Relaxed crystal structures

ScWRu2 (Fm-3m), relaxed in PBEsol:
{"group": "Fm-3m", "cell": {"a": 6.223}, "sites": [["Sc", "4a", 0, 0, 0], ["W", "4b", 0.5, 0.5, 0.5], ["Ru", "8c", 0.25, 0.25, 0.25]]}

Ru2WGa (Fm-3m), relaxed in PBEsol:
{"group": "Fm-3m", "cell": {"a": 6.079}, "sites": [["Ga", "4a", 0, 0, 0], ["W", "4b", 0.5, 0.5, 0.5], ["Ru", "8c", 0.25, 0.25, 0.25]]}

Na3CaW4N8 (R3m), relaxed in r2SCAN:
{"group": "R3m", "cell": {"a": 5.905, "c": 17.744}, "sites": [["W", "3a", 0, 0, 0.002], ["W", "9b", 0.4976, 0.5024, -0.0009], ["N", "3a", 0, 0, 0.4016], ["N", "9b", 0.4987, 0.5013, 0.4023], ["N", "3a", 0, 0, 0.2633], ["N", "9b", 0.5017, 0.4983, 0.2641], ["Ca", "3a", 0, 0, 0.8285], ["Na", "9b", 0.5007, 0.4993, 0.8299]]}
